Relaxed structures from a DFT study of Ru(OH) adsorbed on Al-terminated RuAl(100)

They can include metastable forms and reference structures, such as a clean host or a free molecule. Learned potentials proposed many of the starting structures, and made any amorphous part.

A slab (Al48HORu37), relaxed in rev-vdW-DF2 with the first 48 atoms held:
87
Lattice="10.7907 0 0 -4.1503 9.9606 0 0 0 25" pbc="T T F"
Al 0 0 6
Al 4.15 0.83 6
Al 8.3 1.66 6
Al 1.66 2.49 6
Al 5.81 3.32 6
Al -0.83 4.15 6
Al 3.32 4.98 6
Al 7.471 5.81 6
Al 0.83 6.64 6
Al 4.98 7.471 6
Al -1.66 8.3 6
Al 2.49 9.131 6
Ru 2.075 0.415 7.496
Ru 6.225 1.245 7.496
Ru -0.415 2.075 7.496
Ru 3.735 2.905 7.496
Ru 7.886 3.735 7.496
Ru 1.245 4.565 7.496
Ru 5.395 5.395 7.496
Ru -1.245 6.225 7.496
Ru 2.905 7.056 7.496
Ru 7.055 7.886 7.496
Ru 0.415 8.716 7.496
Ru 4.565 9.546 7.496
Al 0 0 8.993
Al 4.15 0.83 8.993
Al 8.3 1.66 8.993
Al 1.66 2.49 8.993
Al 5.81 3.32 8.993
Al -0.83 4.15 8.993
Al 3.32 4.98 8.993
Al 7.471 5.81 8.993
Al 0.83 6.64 8.993
Al 4.98 7.471 8.993
Al -1.66 8.3 8.993
Al 2.49 9.131 8.993
Ru 2.075 0.415 10.489
Ru 6.225 1.245 10.489
Ru -0.415 2.075 10.489
Ru 3.735 2.905 10.489
Ru 7.886 3.735 10.489
Ru 1.245 4.565 10.489
Ru 5.395 5.395 10.489
Ru -1.245 6.225 10.489
Ru 2.905 7.056 10.489
Ru 7.055 7.886 10.489
Ru 0.415 8.716 10.489
Ru 4.565 9.546 10.489
Al 4.141 0.829 11.973
Al 8.291 1.666 11.974
Al 1.663 2.488 11.968
Al 5.815 3.333 11.983
Al -0.833 4.15 11.972
Al 3.326 4.989 11.976
Al 7.469 5.793 11.979
Al 0.83 6.641 11.97
Al 4.98 7.462 11.975
Al -1.647 8.306 11.974
Al 2.482 9.13 11.975
Al -4.147 9.957 11.98
Ru 4.55 9.543 13.413
Ru 2.055 0.412 13.543
Ru 6.223 1.226 13.523
Ru -0.422 2.057 13.503
Ru 3.736 2.917 13.525
Ru 1.244 4.559 13.532
Ru -1.246 6.223 13.528
Ru 2.908 7.084 13.527
Ru 7.056 7.888 13.5
Ru 0.442 8.725 13.543
Ru 7.896 3.704 13.564
Ru 5.396 5.429 13.569
Al 4.141 0.836 14.791
Al 1.659 2.482 14.788
Al 5.812 3.309 14.791
Al -0.827 4.136 14.795
Al 3.318 5.012 14.793
Al 7.475 5.809 14.798
Al 0.837 6.642 14.782
Al -1.646 8.305 14.784
Al 8.308 1.574 14.899
Al 4.97 7.576 14.909
Al 2.479 9.141 15.041
Al 6.632 9.946 14.972
Ru 4.618 9.588 16.3
O 2.486 9.153 16.895
H 2.364 8.294 17.335

A slab (Al48HORu37), relaxed in rev-vdW-DF2 with the first 48 atoms held:
87
Lattice="10.7907 0 0 -4.1503 9.9606 0 0 0 25" pbc="T T F"
Al 0 0 6
Al 4.15 0.83 6
Al 8.3 1.66 6
Al 1.66 2.49 6
Al 5.81 3.32 6
Al -0.83 4.15 6
Al 3.32 4.98 6
Al 7.471 5.81 6
Al 0.83 6.64 6
Al 4.98 7.471 6
Al -1.66 8.3 6
Al 2.49 9.131 6
Ru 2.075 0.415 7.496
Ru 6.225 1.245 7.496
Ru -0.415 2.075 7.496
Ru 3.735 2.905 7.496
Ru 7.886 3.735 7.496
Ru 1.245 4.565 7.496
Ru 5.395 5.395 7.496
Ru -1.245 6.225 7.496
Ru 2.905 7.056 7.496
Ru 7.055 7.886 7.496
Ru 0.415 8.716 7.496
Ru 4.565 9.546 7.496
Al 0 0 8.993
Al 4.15 0.83 8.993
Al 8.3 1.66 8.993
Al 1.66 2.49 8.993
Al 5.81 3.32 8.993
Al -0.83 4.15 8.993
Al 3.32 4.98 8.993
Al 7.471 5.81 8.993
Al 0.83 6.64 8.993
Al 4.98 7.471 8.993
Al -1.66 8.3 8.993
Al 2.49 9.131 8.993
Ru 2.075 0.415 10.489
Ru 6.225 1.245 10.489
Ru -0.415 2.075 10.489
Ru 3.735 2.905 10.489
Ru 7.886 3.735 10.489
Ru 1.245 4.565 10.489
Ru 5.395 5.395 10.489
Ru -1.245 6.225 10.489
Ru 2.905 7.056 10.489
Ru 7.055 7.886 10.489
Ru 0.415 8.716 10.489
Ru 4.565 9.546 10.489
Al 0.026 0 11.972
Al 4.13 0.822 11.988
Al 8.289 1.685 11.972
Al 1.668 2.487 11.974
Al 5.81 3.341 11.988
Al -0.835 4.155 11.975
Al 3.325 4.974 11.974
Al 7.47 5.789 11.987
Al 0.823 6.643 11.975
Al 4.991 7.446 11.972
Al -1.641 8.309 11.987
Al 2.463 9.131 11.971
Ru 4.565 9.546 13.349
Ru 6.226 1.245 13.505
Ru -0.419 2.065 13.486
Ru 3.73 2.908 13.537
Ru 1.245 4.566 13.542
Ru -1.241 6.222 13.537
Ru 2.913 7.063 13.486
Ru 7.053 7.887 13.502
Ru 2.033 0.406 13.582
Ru 7.892 3.696 13.58
Ru 5.388 5.437 13.582
Ru 0.454 8.725 13.58
Al 4.149 0.834 14.803
Al 1.638 2.483 14.803
Al 5.806 3.32 14.803
Al -0.829 4.125 14.801
Al 3.319 5.004 14.803
Al 7.474 5.814 14.802
Al 0.853 6.649 14.801
Al -1.661 8.296 14.802
Al 8.33 1.538 14.935
Al 2.616 9.151 14.933
Al 4.955 7.598 14.95
Al 6.511 9.935 14.951
Ru 4.563 9.548 16.419
O 4.542 9.566 18.33
H 5.293 9.159 18.797
